Relaxed structures from a DFT study of these cases:
- W on Ga's site with added H near the interface of amorphous SiO2 on amorphous InGaZnO4 (model 2)
- W on Ga's site near the interface of amorphous SiO2 on amorphous InGaZnO4 (model 2)

They can include metastable forms and reference structures, such as a clean host or a free molecule. Learned potentials proposed many of the starting structures, and made any amorphous part.

A periodic cell (Ga19In20O150Si35WZn20, charge +1, net moment 2 μB), relaxed in HSE06:
245
Lattice="11 0 0 0 11 0 0 0 26.7144" pbc="T T T"
In 8.349 5.716 0.06
In 10.998 9.034 0.053
O 3.496 9.063 0.06
Zn 9.028 1.148 0.208
O 6.973 1.419 0.152
Zn 10.722 3.514 0.618
O 7.223 3.914 0.566
O 6.674 6.867 0.723
Zn 5.881 0.098 0.895
O 6.809 9.431 0.905
O 9.755 10.547 0.987
Ga 2.553 10.509 1.084
Zn 2.694 7.56 1.194
O 9.783 7.849 1.324
Zn 2.365 2.561 1.72
O 3.98 6.268 1.744
O 9.53 2.39 1.771
O 1.498 9.15 1.814
O 4.248 10.984 1.78
O 1.014 4.059 2.027
O 1.661 0.843 2.146
O 9.071 5.335 2.06
In 8.514 9.23 2.248
Zn 10.737 6.556 2.331
Zn 10.583 0.734 2.419
In 7.92 3.422 2.591
In 5.754 6.652 2.607
O 3.514 3.325 3.01
O 1.509 6.819 2.971
In 2.868 5.255 3.209
O 6.638 2.018 3.416
O 7.485 7.635 3.45
Ga 4.588 10.244 3.456
Ga 1.696 8.573 3.636
O 8.955 10.786 3.55
O 6.783 5.07 3.66
In 0.109 3.593 3.819
Ga 8.521 5.984 3.8
O 3.584 8.735 3.758
O 6.377 10.177 3.795
Zn 4.832 2.388 4.023
Zn 1.951 0.797 4.237
O 0.198 1.62 4.23
Ga 7.393 0.649 4.425
O 9.184 4.048 4.372
O 10.087 6.717 4.414
O 3.892 0.601 4.502
O 4.46 6.232 4.476
O 0.975 9.979 4.633
Zn 10.133 0.089 5.133
O 1.571 4.635 5.095
Zn 6.925 8.672 5.121
Ga 5.782 5.128 5.342
Ga 3.755 7.674 5.518
O 4.618 3.633 5.623
O 1.843 7.756 5.582
O 8.659 1.318 5.652
O 5.066 8.967 6.01
Ga 2.807 3.61 6.133
In 0.294 6.348 6.074
O 6.683 6.716 6.161
O 8.317 9.554 6.159
O 6.211 0.933 6.255
O 2.401 1.801 6.299
In 9.031 3.224 6.366
O 7.092 4.224 6.436
In 4.36 0.007 6.496
Ga 1.146 9.478 6.479
O 0.032 10.965 6.919
O 9.595 5.312 7.054
Zn 6.181 2.664 7.224
O 4.004 6.664 7.163
Zn 7.911 0.377 7.293
O 10.884 3.011 7.33
Ga 7.805 5.804 7.325
O 2.745 9.852 7.299
Ga 0.902 1.497 7.389
Zn 5.625 7.739 7.524
O 10.927 8.332 7.473
Ga 9.118 8.843 7.604
O 2.824 4.076 7.905
O 8.097 2.277 8.166
O 1.063 6.104 8.196
Ga 2.929 5.893 8.411
O 8.305 7.382 8.377
Zn 10.904 4.545 8.495
O 4.493 0.549 8.566
Zn 3.39 2.377 8.78
O 8.473 10.132 8.829
O 5.397 3.053 8.955
O 1.659 1.475 9.066
O 7.231 5.284 9.087
O 5.509 8.71 9.105
In 3.612 9.649 9.187
Ga 0.682 7.83 9.262
O 2.611 7.688 9.629
Ga 8.692 2.728 9.834
Ga 5.695 4.642 9.8
Ga 8.767 6.221 9.874
O 3.937 5.488 10.03
Zn 9.959 10.642 10.03
O 9.621 4.432 10.111
O 0.589 9.586 10.054
In 5.425 1.252 10.338
O 10.073 1.593 10.261
O 10.36 7.119 10.314
In 7.148 9.015 10.296
Ga 0.864 2.047 10.585
O 3.698 2.29 10.824
O 7.39 2.215 11.102
O 3.546 10.466 11.071
O 1.411 3.743 11.169
O 7.869 7.16 11.22
Ga 3.551 7.147 11.272
O 6.239 10.629 11.351
W 3.441 4.045 11.555
O 8.843 9.796 11.562
O 5.721 4.725 11.65
In 1.607 10.101 11.799
Zn 10.848 4.774 11.878
O 5.208 7.821 11.91
O 0.936 1.049 12.116
In 9.648 7.99 12.338
In 7.822 0.509 12.406
O 2.85 5.818 12.442
O 2.638 8.333 12.413
Zn 6.591 3.38 12.758
In 6.626 6.455 12.791
In 4.418 9.644 12.804
O 10.742 6.348 12.909
O 4.052 3.631 13.258
Zn 1.405 7.106 13.362
O 6.369 1.67 13.543
O 10.163 3.574 13.537
O 0.293 9.115 13.453
O 7.823 4.763 13.559
O 9.3 0.786 13.816
In 0.416 1.954 13.848
O 8.113 7.635 13.883
O 2.48 10.513 13.865
O 5.56 10.386 14.297
In 3.508 5.221 14.399
Si 8.998 4.169 14.535
O 5.314 6.373 14.487
Si 1.21 9.883 14.585
Si 5.654 0.906 14.805
O 1.908 2.931 14.833
Si 9.591 0.014 15.203
O 0.253 0.11 15.167
O 4.233 1.553 15.225
O 2.162 6.566 15.21
O 8.904 9.591 15.316
O 8.221 3.016 15.375
Si 8.161 8.165 15.41
O 9.693 5.053 15.721
Si 3.101 2.511 15.81
Si 5.331 7.288 15.842
O 4.049 8.271 15.816
O 1.49 8.978 15.883
O 6.645 8.176 15.982
O 6.622 1.089 16.11
O 3.856 3.996 16.191
Si 2.539 7.805 16.203
O 9.211 0.873 16.49
Si 7.965 1.896 16.503
O 8.975 7.339 16.516
O 5.095 6.19 17.016
Si 9.338 5.878 17.081
O 2.52 1.933 17.173
Si 4.624 4.718 17.473
O 2.513 7.466 17.757
O 5.876 3.84 17.895
O 8.111 5.169 17.868
O 8.012 2.513 17.985
O 10.501 6.09 18.183
O 0.491 0.728 18.343
Si 7.371 3.887 18.518
Si 1.777 1.717 18.566
O 3.595 4.784 18.682
O 1.271 3.113 19.199
Si 2.516 7.844 19.328
O 9.823 9.684 19.3
O 2.858 1.004 19.541
Si 10.746 0.004 19.587
O 2.969 9.363 19.576
Si 10.79 6.468 19.745
O 1.046 7.472 19.848
O 7.365 3.909 20.122
O 3.551 6.935 20.145
Si 3.729 5.344 20.206
O 9.804 1.064 20.377
Si 2.55 10.679 20.42
O 0.069 5.06 20.511
O 9.613 7.337 20.458
Si 1.176 3.875 20.626
Si 9.243 8.905 20.641
O 0.955 10.6 20.602
O 5.184 5.127 20.787
O 2.583 4.575 21.025
O 7.655 8.979 20.992
Si 6.476 4.403 21.388
O 0.905 2.735 21.736
Si 9.335 0.513 21.831
O 3.247 10.818 21.846
O 7.72 0.463 21.934
O 9.797 9.909 21.85
Si 7.181 9.942 22.236
O 5.929 3.154 22.255
O 7.296 5.455 22.261
O 5.588 9.833 22.272
O 9.992 1.436 22.974
Si 4.378 10.633 22.965
Si 0.412 2.198 23.17
O 9.585 4.957 23.397
O 8.804 7.364 23.373
O 4.961 1.038 23.505
Si 8.23 5.849 23.515
Si 5.358 2.588 23.637
O 7.778 9.657 23.723
O 1.356 1.183 24.027
O 3.99 3.326 24.167
O 0.439 3.447 24.175
O 3.78 9.82 24.217
O 0.925 5.962 24.283
Si 8.841 8.622 24.39
Si 10.752 4.858 24.481
O 6.495 2.83 24.774
O 3.225 7.291 24.784
O 7.515 5.604 24.91
O 10.265 9.152 24.852
Si 3.974 8.641 25.297
Si 2.054 6.336 25.377
O 5.568 8.363 25.435
Si 1.198 1.26 25.649
Si 3.475 3.492 25.688
O 8.145 8.117 25.796
O 2.765 4.925 25.892
O 10.202 4.877 26.028
O 10.793 1.839 26.193
O 2.388 2.341 26.229
O 1.509 10.803 26.269
Si 6.364 2.879 26.387
Si 6.717 8.213 26.534
O 1.32 7.121 26.584
O 4.756 3.145 26.662

A periodic cell (Ga20In20O150Si35Zn20), relaxed in r2SCAN:
245
Lattice="11 0 0 0 11 0 0 0 26.7144" pbc="T T T"
In 8.396 5.809 0.118
In 0.005 9.016 0.062
O 3.488 9.063 0.077
Zn 9.035 1.139 0.247
O 6.999 1.45 0.177
Zn 10.705 3.516 0.614
O 7.229 3.962 0.569
O 6.659 6.92 0.733
O 6.787 9.491 0.934
Zn 5.914 0.2 1.042
O 9.763 10.523 1.006
Ga 2.55 10.503 1.099
Zn 2.673 7.541 1.198
O 9.729 7.779 1.266
Zn 2.353 2.532 1.73
O 3.964 6.244 1.705
O 9.531 2.394 1.789
O 1.481 9.138 1.804
O 4.238 10.994 1.815
O 1.019 4.038 2.003
O 9.08 5.312 2.085
O 1.647 0.825 2.162
In 8.493 9.196 2.269
Zn 10.571 0.704 2.446
Zn 10.698 6.556 2.373
In 7.869 3.404 2.599
In 5.718 6.665 2.619
O 1.496 6.806 2.914
O 3.545 3.309 2.958
In 2.835 5.223 3.186
O 6.573 1.945 3.364
O 7.477 7.624 3.46
Ga 4.551 10.235 3.491
O 8.883 10.808 3.525
O 6.736 5.055 3.642
Ga 1.675 8.538 3.632
In 0.038 3.571 3.773
Ga 8.495 5.955 3.834
O 3.563 8.721 3.792
O 6.327 10.135 3.886
Zn 4.792 2.361 4.047
O 0.136 1.593 4.223
Zn 1.916 0.808 4.289
O 9.122 4.041 4.366
O 10.078 6.728 4.388
O 3.865 0.586 4.549
Ga 7.337 0.639 4.473
O 4.404 6.223 4.46
O 0.881 9.959 4.554
O 1.516 4.632 5.039
Zn 10.028 0.056 5.119
Zn 6.893 8.624 5.192
Ga 5.714 5.122 5.342
O 4.548 3.614 5.61
Ga 3.717 7.63 5.573
O 1.801 7.726 5.551
O 8.629 1.365 5.651
Ga 2.738 3.629 6.105
In 0.246 6.28 6.111
O 6.602 6.755 6.107
O 5.031 8.912 6.146
O 8.334 9.594 6.108
O 2.259 1.833 6.185
O 6.207 0.937 6.291
In 9.001 3.281 6.416
O 7.023 4.224 6.393
Ga 1.042 9.442 6.37
In 4.401 10.942 6.539
O 9.522 5.328 6.948
O 10.942 10.953 6.888
O 2.629 9.908 7.145
Ga 7.772 5.872 7.237
O 3.968 6.53 7.152
Zn 7.935 0.434 7.334
Ga 0.792 1.525 7.273
Zn 6.157 2.693 7.261
O 10.836 3.046 7.425
O 10.914 8.336 7.449
Ga 9.107 8.884 7.584
Zn 5.492 7.656 7.678
O 2.701 4.076 7.876
O 8.055 2.292 8.178
O 1.016 6.061 8.184
O 8.308 7.423 8.297
O 4.305 0.687 8.548
Ga 2.911 5.888 8.532
Zn 3.352 2.551 8.801
Zn 0.11 4.414 8.811
O 8.437 10.147 8.824
O 7.089 5.447 8.918
O 1.562 1.314 8.994
O 5.404 3.096 8.995
In 2.632 10.462 9.102
Ga 0.7 7.752 9.2
O 5.376 8.332 9.42
O 2.582 7.634 9.514
Ga 5.694 4.738 9.821
Ga 8.688 6.245 9.81
Ga 8.614 2.806 9.858
O 9.439 4.5 10.016
O 0.703 9.671 9.985
Zn 9.923 10.608 10.034
O 3.907 5.3 10.095
O 9.943 1.551 10.335
O 10.338 7.207 10.268
In 5.366 1.403 10.358
In 7.068 9.068 10.402
Ga 0.746 1.98 10.53
O 1.015 3.781 10.563
Ga 3.986 8.146 10.745
O 3.5 2.348 10.768
O 3.507 10.047 10.921
O 7.348 2.309 11.134
O 7.919 7.258 11.177
O 6.281 10.808 11.226
Ga 3.288 4.043 11.477
O 6.374 4.911 11.477
O 8.878 9.861 11.59
In 1.654 9.963 11.912
Zn 0.044 4.763 11.957
O 1.057 1.015 12.08
O 5.416 8.112 12.086
In 9.663 7.994 12.277
In 7.878 0.624 12.35
O 2.78 8.08 12.421
O 2.15 5.012 12.596
Zn 6.461 3.476 12.79
In 6.715 6.468 12.765
O 4.479 3.751 12.947
O 10.713 6.365 12.924
Zn 1.521 6.833 13.139
O 0.293 9.154 13.394
In 4.33 9.232 13.495
O 6.514 1.696 13.634
O 10.233 3.594 13.561
O 7.832 4.788 13.736
O 9.41 0.802 13.84
In 0.418 1.921 13.809
O 8.167 7.645 13.864
O 2.527 10.343 13.982
In 3.474 4.924 14.239
O 5.258 6.302 14.376
O 5.733 10.364 14.404
Si 9.063 4.184 14.577
Si 1.169 9.764 14.633
O 2.062 2.823 14.716
Si 5.795 0.9 14.855
O 0.3 0.02 15.242
Si 9.626 0.001 15.232
O 4.309 1.441 15.234
O 2.255 6.354 15.185
O 8.874 9.607 15.323
Si 8.165 8.155 15.385
O 8.392 2.993 15.458
Si 5.332 7.162 15.74
O 4.035 8.204 15.651
Si 3.173 2.402 15.792
O 9.795 5.072 15.758
O 1.417 8.745 15.845
O 6.621 8.084 15.911
Si 2.539 7.623 16.13
O 6.686 1.139 16.211
O 3.937 3.877 16.159
O 8.973 7.361 16.526
O 9.271 0.825 16.556
Si 8.066 1.899 16.575
O 5.082 6.134 16.96
O 2.5 1.871 17.132
Si 9.377 5.904 17.081
Si 4.665 4.646 17.431
O 2.62 7.428 17.712
O 5.942 3.831 17.915
O 8.154 5.192 17.886
O 8.114 2.526 18.059
O 10.539 6.13 18.188
O 0.503 0.678 18.33
Si 1.779 1.681 18.544
Si 7.438 3.902 18.547
O 3.621 4.718 18.637
O 1.274 3.081 19.172
Si 2.576 7.819 19.282
O 9.825 9.65 19.315
O 2.87 0.982 19.522
O 3.028 9.34 19.552
Si 10.763 10.964 19.584
Si 10.837 6.474 19.75
O 1.099 7.479 19.812
O 3.592 6.89 20.101
O 7.436 3.936 20.158
Si 3.764 5.295 20.157
O 9.844 1.047 20.373
Si 2.578 10.649 20.401
O 0.118 5.054 20.501
O 9.671 7.321 20.51
Si 1.202 3.846 20.605
O 0.983 10.541 20.582
O 5.219 5.093 20.744
Si 9.264 8.883 20.676
O 2.625 4.526 20.991
O 7.673 8.95 21.023
Si 6.505 4.408 21.404
O 0.924 2.709 21.721
Si 9.345 0.512 21.826
O 3.265 10.815 21.832
O 7.724 0.46 21.892
O 9.818 9.909 21.869
Si 7.184 9.946 22.24
O 5.949 3.153 22.26
O 7.271 5.479 22.307
O 5.59 9.823 22.281
O 9.986 1.45 22.967
Si 4.38 10.635 22.973
Si 0.419 2.196 23.165
O 9.585 4.985 23.394
O 8.79 7.4 23.39
O 4.977 1.039 23.504
Si 8.23 5.877 23.549
Si 5.372 2.593 23.648
O 7.788 9.708 23.731
O 1.354 1.176 24.024
O 3.996 3.326 24.171
O 0.445 3.458 24.154
O 3.755 9.833 24.219
O 0.938 5.971 24.261
Si 8.839 8.663 24.407
Si 10.759 4.87 24.477
O 6.513 2.844 24.779
O 3.239 7.297 24.789
O 10.277 9.177 24.848
O 7.545 5.64 24.961
Si 3.969 8.66 25.31
Si 2.059 6.34 25.371
O 5.57 8.414 25.429
Si 1.194 1.251 25.653
Si 3.476 3.489 25.698
O 8.13 8.191 25.813
O 2.758 4.923 25.888
O 10.22 4.886 26.025
O 10.781 1.834 26.186
O 2.388 2.332 26.223
O 1.512 10.796 26.271
Si 6.384 2.912 26.399
O 1.309 7.127 26.567
Si 6.699 8.277 26.557
O 4.766 3.149 26.664

A periodic cell (Ga19HIn20O150Si35WZn20), relaxed in r2SCAN:
246
Lattice="11 0 0 0 11 0 0 0 26.7144" pbc="T T T"
In 10.97 9.036 0.044
In 8.423 5.801 0.105
O 3.503 9.04 0.127
Zn 9.023 1.167 0.24
O 6.989 1.466 0.171
Zn 10.734 3.515 0.627
O 7.239 3.976 0.574
O 6.711 6.916 0.724
O 6.788 9.49 0.897
Zn 5.891 0.179 0.965
O 9.731 10.546 0.995
Ga 2.535 10.502 1.085
Zn 2.649 7.547 1.217
O 9.71 7.805 1.268
O 3.96 6.233 1.648
Zn 2.367 2.538 1.725
O 4.219 0.045 1.766
O 9.542 2.407 1.792
O 1.415 9.167 1.787
O 1.034 4.058 2.021
O 1.618 0.839 2.131
O 9.098 5.331 2.093
Zn 10.706 6.577 2.343
In 8.477 9.244 2.271
Zn 10.558 0.731 2.449
In 7.911 3.447 2.61
In 5.728 6.652 2.559
O 1.496 6.831 2.916
O 3.548 3.325 2.956
In 2.849 5.242 3.16
O 6.609 2.026 3.39
O 7.469 7.659 3.447
Ga 4.571 10.278 3.442
O 6.769 5.088 3.642
Ga 1.601 8.594 3.611
O 8.938 10.84 3.551
O 3.513 8.781 3.658
O 6.37 10.216 3.746
In 0.081 3.62 3.817
Ga 8.502 6.001 3.832
Zn 4.827 2.427 4.035
Zn 1.928 0.803 4.202
O 0.201 1.646 4.256
O 9.164 4.081 4.404
O 4.458 6.282 4.351
O 10.079 6.775 4.389
O 3.854 0.648 4.46
Ga 7.364 0.692 4.456
O 0.903 10.027 4.588
O 1.566 4.652 5.083
Zn 6.875 8.699 5.114
Zn 10.088 0.132 5.151
Ga 5.731 5.194 5.329
Ga 3.712 7.751 5.368
O 1.773 7.803 5.508
O 4.563 3.691 5.611
O 8.643 1.385 5.673
O 5.004 9.045 5.921
In 0.221 6.351 6.111
O 6.641 6.782 6.132
O 8.285 9.591 6.117
O 6.178 0.99 6.233
Ga 2.775 3.644 6.153
O 2.456 1.818 6.357
O 7.04 4.264 6.387
Ga 1.074 9.468 6.433
In 4.302 0.096 6.476
In 9.057 3.298 6.454
O 3.967 6.664 6.883
O 10.984 10.962 6.917
O 9.537 5.358 7.037
Zn 6.158 2.735 7.232
O 2.67 9.929 7.226
Zn 7.886 0.42 7.309
O 10.963 3.013 7.342
Ga 7.759 5.85 7.302
Ga 0.925 1.444 7.393
O 10.841 8.323 7.436
Zn 5.503 7.759 7.491
Ga 9.016 8.838 7.592
O 2.751 4.147 7.959
O 1.123 6.146 8.111
O 8.031 2.306 8.165
Ga 3.033 6.055 8.305
O 8.187 7.415 8.424
O 4.418 0.652 8.566
Zn 0.663 4.29 8.634
O 8.368 10.135 8.804
Zn 3.333 2.449 8.851
O 5.32 3.11 8.957
O 7.288 5.162 9.006
O 5.433 8.886 8.972
O 1.68 1.367 9.092
In 3.502 9.763 9.128
Ga 0.637 7.765 9.202
O 4.529 6.098 9.464
O 2.589 7.776 9.473
Ga 5.695 4.723 9.785
Ga 8.613 2.741 9.854
Ga 8.749 6.069 9.859
Zn 9.848 10.516 10.031
O 0.498 9.493 10.063
O 9.892 1.445 10.19
In 5.458 1.277 10.281
O 10.35 6.984 10.25
In 7.038 8.878 10.275
Ga 0.646 1.929 10.51
O 0.885 3.746 10.472
O 9.231 4.358 10.515
O 3.814 2.499 10.935
Ga 3.757 7.145 10.95
O 7.302 2.133 11.089
O 3.47 10.488 11.059
O 7.881 7.053 11.209
O 6.155 10.588 11.324
O 2.941 5.508 11.369
O 8.77 9.665 11.554
O 5.651 4.711 11.682
Zn 10.731 4.665 11.804
O 5.346 7.864 11.767
In 1.574 9.994 11.778
O 0.822 0.949 12.061
W 3.316 3.872 12.078
In 9.667 7.856 12.269
O 2.765 8.097 12.304
In 7.76 0.394 12.4
Zn 6.737 3.354 12.633
In 4.454 9.611 12.719
O 1.841 3.373 12.824
In 6.658 6.414 12.788
O 10.851 6.249 12.867
H 4.45 3.134 13.129
Zn 1.446 7.103 13.343
O 6.392 1.694 13.545
O 0.381 8.979 13.454
O 10.11 3.47 13.569
O 7.813 4.727 13.602
O 9.203 0.712 13.804
In 0.525 1.973 13.839
O 2.521 10.409 13.794
O 8.18 7.575 13.897
O 5.582 10.382 14.241
In 3.589 5.256 14.389
O 5.351 6.527 14.459
Si 8.992 4.105 14.568
Si 1.241 9.848 14.57
Si 5.679 0.898 14.781
O 0.26 0.081 15.066
O 4.257 1.581 15.181
O 2.235 6.658 15.206
Si 9.601 10.984 15.17
O 1.777 2.667 15.297
Si 8.23 8.123 15.418
O 9.034 9.515 15.359
O 8.175 3.014 15.456
O 9.736 5 15.729
Si 5.39 7.373 15.853
O 4.113 8.362 15.905
O 1.54 9.052 15.936
Si 3.175 2.457 15.985
O 6.716 8.243 15.997
O 6.632 1.015 16.111
O 3.917 3.998 16.199
Si 2.595 7.872 16.233
O 9.245 0.844 16.477
Si 7.967 1.833 16.526
O 8.976 7.266 16.552
O 5.171 6.209 16.98
Si 9.396 5.815 17.095
O 2.958 1.898 17.467
Si 4.678 4.751 17.47
O 2.55 7.501 17.784
O 5.909 3.864 17.944
O 8.212 5.074 17.921
O 7.979 2.409 18.034
O 10.573 6.081 18.182
O 0.658 0.741 18.371
Si 7.41 3.824 18.556
Si 1.935 1.736 18.688
O 3.626 4.859 18.665
O 1.344 3.149 19.21
O 9.865 9.714 19.266
Si 2.55 7.881 19.353
Si 10.813 0.021 19.565
O 2.995 9.406 19.615
Si 10.828 6.487 19.744
O 2.888 1.062 19.813
O 1.077 7.502 19.873
O 7.411 3.863 20.166
Si 3.776 5.385 20.199
O 3.593 6.979 20.176
O 9.859 1.094 20.337
O 9.628 7.36 20.425
O 0.112 5.088 20.534
Si 2.549 10.663 20.54
Si 1.229 3.909 20.64
Si 9.257 8.934 20.604
O 0.949 10.567 20.643
O 5.245 5.154 20.747
O 2.641 4.61 21.035
O 7.662 9.013 20.952
Si 6.503 4.407 21.399
O 0.95 2.759 21.742
Si 9.353 0.547 21.787
O 9.793 9.935 21.826
O 7.731 0.505 21.872
O 3.189 10.714 21.994
Si 7.191 9.984 22.199
O 5.907 3.18 22.266
O 7.305 5.462 22.289
O 5.595 9.867 22.278
O 10.003 1.467 22.939
Si 4.397 10.636 23.038
Si 0.431 2.213 23.165
O 9.6 4.979 23.398
O 8.806 7.401 23.357
O 4.973 1.063 23.521
Si 8.249 5.879 23.534
Si 5.355 2.619 23.659
O 7.794 9.711 23.687
O 1.358 1.185 24.025
O 3.979 3.347 24.185
O 0.455 3.458 24.178
O 0.934 5.981 24.267
O 3.832 9.866 24.327
Si 8.85 8.673 24.364
Si 10.768 4.87 24.485
O 6.501 2.879 24.785
O 3.218 7.313 24.806
O 10.285 9.194 24.815
O 7.564 5.653 24.949
Si 2.043 6.351 25.388
O 5.573 8.341 25.441
Si 3.983 8.64 25.358
Si 1.197 1.256 25.652
Si 3.467 3.506 25.712
O 8.151 8.205 25.778
O 2.736 4.932 25.906
O 10.235 4.884 26.037
O 10.787 1.837 26.196
O 2.389 2.337 26.236
O 1.515 10.792 26.253
Si 6.379 2.934 26.405
Si 6.731 8.264 26.536
O 1.283 7.136 26.579
O 4.762 3.177 26.677

A periodic cell (Ga19HIn20O150Si35WZn20, charge +2), relaxed in r2SCAN:
246
Lattice="11 0 0 0 11 0 0 0 26.7144" pbc="T T T"
In 10.969 9.023 0.024
In 8.418 5.833 0.11
O 3.493 9.055 0.087
Zn 9.021 1.179 0.231
O 6.998 1.494 0.198
Zn 10.743 3.53 0.601
O 7.238 3.992 0.592
O 6.678 6.919 0.733
Zn 5.863 0.177 0.878
O 6.744 9.485 0.899
O 9.713 10.541 0.972
Ga 2.531 10.496 1.052
Zn 2.667 7.551 1.178
O 9.709 7.796 1.269
O 4.21 0.06 1.74
Zn 2.371 2.537 1.689
O 3.952 6.237 1.669
O 1.44 9.156 1.78
O 9.599 2.426 1.856
O 1.048 4.075 2.001
O 1.594 0.836 2.12
O 9.103 5.338 2.124
In 8.462 9.24 2.227
Zn 10.712 6.573 2.332
Zn 10.565 0.696 2.415
In 7.921 3.461 2.599
In 5.727 6.642 2.575
O 1.48 6.823 2.944
O 3.476 3.285 3.027
In 2.83 5.232 3.135
O 6.637 2.041 3.404
O 7.471 7.659 3.448
Ga 4.587 10.283 3.397
O 8.963 10.822 3.529
Ga 1.639 8.582 3.59
In 0.054 3.564 3.743
O 6.793 5.087 3.678
O 3.549 8.778 3.683
Ga 8.512 6.014 3.848
O 6.377 10.222 3.76
Zn 4.848 2.422 4.012
Zn 1.95 0.77 4.123
O 3.861 0.636 4.449
Ga 7.404 0.683 4.409
O 0.261 1.646 4.366
O 9.186 4.072 4.448
O 4.472 6.257 4.384
O 10.058 6.784 4.468
O 0.927 9.997 4.569
Zn 10.118 0.082 5.119
O 1.536 4.652 5.08
Zn 6.912 8.684 5.091
Ga 5.778 5.175 5.353
Ga 3.75 7.73 5.382
O 1.813 7.782 5.535
O 4.629 3.672 5.597
O 8.657 1.317 5.677
O 5.073 9.007 5.936
Ga 2.822 3.697 6.068
In 0.285 6.322 6.092
O 8.309 9.545 6.128
O 6.697 6.727 6.197
O 6.2 0.986 6.267
In 4.371 0.039 6.423
O 2.544 1.875 6.448
In 9.069 3.217 6.43
Ga 1.115 9.444 6.408
O 7.074 4.225 6.477
O 4.008 6.696 6.946
O 0.005 10.919 6.894
O 9.641 5.265 7.19
O 2.719 9.945 7.175
Zn 7.877 0.356 7.29
Ga 0.94 1.413 7.311
Zn 6.182 2.682 7.317
Ga 7.816 5.774 7.36
O 10.899 2.909 7.489
Zn 5.555 7.784 7.498
O 10.886 8.307 7.46
Ga 9.052 8.785 7.583
O 2.9 4.16 7.864
O 8.035 2.268 8.195
O 1.144 6.124 8.204
Ga 3.043 5.987 8.289
O 8.237 7.347 8.432
Zn 3.338 2.35 8.462
O 4.492 0.683 8.562
Zn 0.137 4.475 8.602
O 8.361 10.076 8.792
O 1.771 1.159 9
O 5.289 3.089 9.095
O 7.397 5.076 9.145
O 5.373 8.822 9.05
In 3.481 9.873 9.109
Ga 0.686 7.828 9.216
O 2.619 7.897 9.45
O 4.466 6.02 9.594
Ga 8.632 2.768 9.849
Ga 5.732 4.728 9.786
Ga 8.825 6.16 9.898
Zn 9.808 10.507 10.008
O 1.323 3.546 10.138
O 0.512 9.584 10.083
O 9.909 1.456 10.216
Ga 0.69 1.729 10.33
O 10.389 7.108 10.298
In 7.008 8.959 10.299
In 5.273 1.377 10.428
O 9.613 4.372 10.366
Ga 3.783 7.309 10.883
O 3.526 10.64 11.069
O 7.367 2.276 11.16
O 7.917 7.09 11.25
O 2.606 5.747 11.26
O 6.145 10.717 11.308
O 3.801 2.855 11.369
W 2.432 4.016 11.535
O 8.712 9.741 11.536
O 5.898 4.813 11.738
O 5.371 7.956 11.784
In 1.62 10.066 11.777
O 1.009 1.1 12.02
H 5.011 4.643 12.119
Zn 10.306 4.724 12.222
In 9.684 8.017 12.292
O 2.785 8.182 12.278
In 7.719 0.447 12.439
O 1.117 3.83 12.713
Zn 7.008 3.408 12.758
In 4.448 9.679 12.768
In 6.735 6.637 12.914
O 10.761 6.392 12.971
Zn 1.447 7.154 13.342
O 0.388 9.096 13.388
O 6.373 1.803 13.58
O 9.271 0.648 13.748
O 9.877 3.381 13.738
O 7.904 4.906 13.652
In 0.465 2.01 13.81
O 2.558 10.446 13.808
O 8.217 7.806 13.938
In 3.534 5.034 14.201
O 5.736 10.426 14.17
O 5.335 6.466 14.435
Si 1.261 9.883 14.562
Si 5.752 0.912 14.815
Si 8.893 4.18 14.76
O 2.043 2.78 14.857
O 0.304 0.128 15.084
O 2.267 6.566 15.096
Si 9.63 0.062 15.201
O 4.317 1.48 15.276
Si 8.211 8.238 15.508
O 7.902 3.203 15.579
O 8.998 9.652 15.575
Si 5.356 7.324 15.83
O 4.076 8.314 15.838
O 1.502 8.954 15.84
Si 3.202 2.457 15.891
O 9.743 5.006 15.862
O 6.661 8.24 15.985
O 6.735 0.965 16.119
O 3.972 3.954 16.146
Si 2.569 7.777 16.16
O 9.348 1.135 16.357
Si 7.955 1.924 16.578
O 8.943 7.296 16.575
O 5.167 6.186 16.973
Si 9.362 5.875 17.2
O 2.628 1.936 17.269
Si 4.686 4.718 17.444
O 2.486 7.452 17.72
O 5.917 3.843 17.95
O 8.175 5.122 17.998
O 8 2.43 18.099
O 10.548 6.142 18.25
O 0.52 0.735 18.35
Si 1.795 1.736 18.62
Si 7.397 3.842 18.616
O 3.608 4.794 18.616
O 1.256 3.141 19.207
Si 2.542 7.862 19.294
O 9.81 9.703 19.308
O 2.988 9.39 19.541
Si 10.757 0.01 19.594
O 2.849 1.039 19.631
Si 10.83 6.508 19.819
O 1.093 7.505 19.89
Si 3.761 5.355 20.144
O 3.608 6.951 20.072
O 7.402 3.857 20.219
O 9.831 1.093 20.38
Si 2.548 10.669 20.443
O 9.642 7.37 20.52
Si 1.2 3.902 20.642
O 0.093 5.092 20.576
O 0.951 10.566 20.606
O 5.221 5.123 20.714
Si 9.24 8.935 20.668
O 2.623 4.6 20.99
O 7.648 9.006 21.006
Si 6.46 4.403 21.426
Si 9.329 0.554 21.832
O 0.946 2.757 21.753
O 7.709 0.507 21.916
O 9.79 9.948 21.872
O 3.218 10.792 21.884
Si 7.165 9.987 22.235
O 5.863 3.17 22.281
O 7.236 5.468 22.326
O 5.572 9.863 22.289
O 9.985 1.48 22.976
Si 4.358 10.646 22.999
Si 0.417 2.223 23.175
O 9.554 4.977 23.413
O 8.764 7.398 23.38
O 4.936 1.05 23.556
Si 8.202 5.878 23.554
Si 5.325 2.605 23.674
O 7.763 9.718 23.728
O 1.353 1.2 24.035
O 3.955 3.343 24.205
O 0.431 3.466 24.194
O 0.903 5.987 24.269
O 3.751 9.836 24.251
Si 8.822 8.671 24.38
Si 10.735 4.878 24.483
O 6.475 2.876 24.8
O 3.205 7.29 24.805
O 10.264 9.184 24.819
O 7.528 5.653 24.977
Si 3.956 8.642 25.308
Si 2.02 6.343 25.382
O 5.552 8.364 25.415
Si 1.183 1.261 25.654
Si 3.454 3.512 25.727
O 8.133 8.201 25.805
O 2.704 4.927 25.925
O 10.215 4.901 26.046
O 10.776 1.845 26.214
O 2.382 2.332 26.264
O 1.485 10.793 26.252
Si 6.37 2.957 26.416
Si 6.692 8.26 26.526
O 1.273 7.134 26.585
O 4.75 3.195 26.704
